Relaxed crystal structures

Ni4TiGeO8 (F-43m), relaxed in r2SCAN+U:
{"group": "F-43m", "cell": {"a": 8.298}, "sites": [["Ni", "16e", 0.6256, 0.6256, 0.6256], ["Ti", "4a", 0, 0, 0], ["Ge", "4c", 0.25, 0.25, 0.25], ["O", "16e", 0.3744, 0.3744, 0.3744], ["O", "16e", 0.8723, 0.8723, 0.8723]]}
